Relaxed structures: Cmmm BiTi8O7(010) on P63/m Si3N4(10-10)

1 cell of BiTi8O7(010) on 1 of Si3N4(10-10), with [001] along [0001]; the film is strained by −2.6% and −3.6% in the plane and +2.4% along its normal. The learned potential PET-MAD placed the film on the substrate, for up to three pairs of terminations. DFT then relaxed up to 6 Å on each side of the interface, with the rest of the substrate held and the rest of the film rigid, and the same atoms of each slab alone.

The interface (2 Bi, 24 N, 14 O, 18 Si and 16 Ti atoms), relaxed in r2SCAN+rVV10:
74
Lattice="2.9027 0 0 0 7.5971 0 0 0 50.4" pbc="T T F"
N 2.179 3.792 7.617
N 2.175 6.566 7.735
Si 0.724 7.366 7.796
N 0.725 1.39 7.918
Si 2.177 2.332 8.323
Si 2.178 5.009 8.69
N 0.726 5.274 9.645
N 2.177 2.349 10.079
Si 0.726 2.409 11.022
Si 0.724 5.399 11.382
N 2.175 6.233 11.824
N 0.725 1.015 12.04
N 0.725 3.803 12.046
Si 2.177 0.215 12.533
Si 0.726 3.583 13.769
N 2.177 0 14.247
N 2.177 2.776 14.268
N 0.726 5.169 14.469
Si 2.177 6.005 14.918
Si 2.177 1.377 15.291
N 0.726 1.406 16.239
N 2.177 6.191 16.641
Si 0.726 6.22 17.59
Si 0.726 1.592 17.963
N 2.177 2.428 18.412
N 0.726 0 18.634
N 0.726 4.821 18.613
Si 2.177 4.014 19.112
Si 0.726 7.382 20.348
N 2.177 3.786 20.818
N 2.177 6.569 20.836
N 0.726 1.36 21.084
Si 2.177 2.208 21.526
Si 2.177 5.166 21.85
N 0.726 5.185 22.789
N 2.177 2.462 23.245
Si 0.726 2.508 24.208
Si 0.726 5.338 24.511
N 2.177 6.202 24.903
N 0.726 0.993 25.082
N 0.726 3.83 25.301
Si 2.177 0.201 25.484
O 2.178 2.378 27.142
O 2.178 7.476 27.146
Ti 0.726 3.612 27.333
O 2.178 4.955 27.868
Ti 0.726 6.354 28.078
Ti 2.178 1.247 28.645
Ti 2.178 4.77 29.981
O 2.178 1.065 30.634
Ti 0.727 7.223 30.633
Ti 0.727 2.505 30.726
O 2.178 6.131 31.467
O 2.178 3.588 31.563
Ti 2.175 6.191 33.549
Bi 0.727 1.053 33.553
Ti 2.181 3.513 33.558
O 0.727 4.852 33.552
O 2.179 3.513 35.572
O 2.177 6.189 35.568
Ti 0.727 2.483 36.5
Ti 0.726 7.218 36.493
O 2.179 1.052 36.633
Ti 2.179 4.853 37.055
Ti 2.178 1.048 38.63
O 2.177 4.849 39.046
Ti 0.727 3.431 39.163
Ti 0.728 6.266 39.166
O 2.177 2.394 40.113
O 2.18 7.303 40.117
Ti 2.174 2.414 41.997
Ti 2.178 7.264 42.002
O 0.724 1.043 42.322
Bi 0.73 4.839 42.761

The strained slab of Cmmm BiTi8O7(010) alone (2 Bi, 14 O and 16 Ti atoms), relaxed in r2SCAN+rVV10:
32
Lattice="2.9027 0 0 0 7.5971 0 0 0 28.8" pbc="T T F"
O 2.187 2.369 6.63
O 2.187 7.218 6.63
Ti 0.736 3.348 7.443
O 2.187 4.794 7.444
Ti 0.736 6.24 7.444
Ti 2.187 0.995 7.951
Ti 2.187 4.793 9.5
O 2.186 0.995 9.961
Ti 0.735 2.409 10.091
Ti 0.735 7.178 10.089
O 2.186 3.481 10.986
O 2.186 6.106 10.983
Bi 0.73 0.996 13.005
Ti 2.184 3.456 13.01
O 0.73 4.795 13.004
Ti 2.178 6.133 13.002
O 2.182 3.456 15.024
O 2.18 6.131 15.02
Ti 0.729 7.16 15.945
Ti 0.73 2.426 15.952
O 2.182 0.995 16.085
Ti 2.182 4.795 16.507
Ti 2.181 0.991 18.083
O 2.18 4.792 18.498
Ti 0.73 3.373 18.615
Ti 0.731 6.208 18.619
O 2.18 2.337 19.565
O 2.183 7.246 19.569
Ti 2.177 2.357 21.45
Ti 2.181 7.207 21.455
O 0.727 0.986 21.775
Bi 0.733 4.782 22.214

The interface (2 Bi, 24 N, 14 O, 18 Si and 16 Ti atoms), relaxed in r2SCAN+rVV10:
74
Lattice="2.9027 0 0 0 7.5971 0 0 0 50.4" pbc="T T F"
N 2.179 3.792 7.692
N 2.175 6.566 7.81
Si 0.724 7.366 7.871
N 0.725 1.39 7.994
Si 2.177 2.332 8.398
Si 2.178 5.009 8.766
N 0.726 5.274 9.721
N 2.177 2.349 10.155
Si 0.726 2.409 11.097
Si 0.724 5.399 11.457
N 2.175 6.233 11.9
N 0.725 1.015 12.116
N 0.725 3.803 12.122
Si 2.177 0.215 12.608
Si 0.726 3.583 13.844
N 2.177 0 14.323
N 2.177 2.776 14.343
N 0.726 5.169 14.544
Si 2.177 6.005 14.994
Si 2.177 1.377 15.366
N 0.726 1.406 16.315
N 2.177 6.191 16.717
Si 0.726 6.22 17.665
Si 0.726 1.592 18.038
N 2.177 2.428 18.487
N 0.726 0 18.709
N 0.726 4.821 18.688
Si 2.177 4.014 19.188
Si 0.726 7.382 20.423
N 2.177 3.783 20.891
N 2.177 6.569 20.912
N 0.726 1.356 21.176
Si 2.177 2.211 21.61
Si 2.177 5.162 21.921
N 0.726 5.169 22.858
N 2.177 2.484 23.331
Si 0.726 2.6 24.292
Si 0.726 5.417 24.569
N 2.177 6.323 24.876
N 0.726 1.148 25.281
N 0.726 3.911 25.395
Si 2.177 0.251 25.635
Ti 0.727 3.702 27.432
O 2.178 2.376 27.617
Ti 0.727 0.989 27.708
Bi 2.179 6.023 28.071
O 0.728 0.946 29.798
O 0.728 3.585 29.813
Ti 2.179 4.623 30.7
Ti 2.179 7.465 30.699
O 0.728 6.056 30.878
Ti 0.728 2.26 31.242
Ti 0.728 6.05 32.834
O 0.728 2.253 33.256
Ti 2.18 0.819 33.391
Ti 2.179 3.689 33.394
O 0.729 4.714 34.323
O 0.726 7.389 34.318
Bi 2.179 2.254 36.337
Ti 0.73 4.714 36.342
O 2.179 6.053 36.336
Ti 0.725 7.392 36.333
O 0.732 4.706 38.344
O 0.731 7.406 38.341
Ti 2.183 0.839 39.29
Ti 2.184 3.675 39.294
O 0.731 2.258 39.429
Ti 0.729 6.057 39.785
Ti 0.73 2.26 41.458
O 0.73 6.056 41.788
Ti 2.182 4.605 41.9
Ti 2.183 7.508 41.899
O 0.731 0.835 42.754
O 0.73 3.678 42.755

The strained slab of Cmmm BiTi8O7(010) alone (2 Bi, 14 O and 16 Ti atoms), relaxed in r2SCAN+rVV10:
32
Lattice="2.9027 0 0 0 7.5971 0 0 0 28.8" pbc="T T F"
Bi 2.183 6.042 6.961
O 2.183 2.244 7.079
Ti 0.731 0.87 7.362
Ti 0.731 3.617 7.362
O 0.731 0.953 9.285
O 0.731 3.534 9.284
Ti 2.183 4.635 10.148
Ti 2.183 7.45 10.15
O 0.731 6.042 10.234
Ti 0.731 2.245 10.751
Ti 0.731 6.04 12.293
O 0.731 2.244 12.715
Ti 2.183 0.809 12.849
Ti 2.183 3.679 12.852
O 0.732 4.704 13.781
O 0.729 7.38 13.777
Bi 2.183 2.245 15.795
Ti 0.733 4.705 15.8
O 2.182 6.044 15.794
Ti 0.728 7.382 15.792
O 0.735 4.697 17.802
O 0.734 7.396 17.799
Ti 2.186 0.829 18.749
Ti 2.187 3.666 18.752
O 0.734 2.249 18.887
Ti 0.732 6.047 19.243
Ti 0.733 2.25 20.916
O 0.733 6.047 21.247
Ti 2.185 4.595 21.358
Ti 2.186 7.499 21.357
O 0.734 0.826 22.212
O 0.733 3.669 22.214
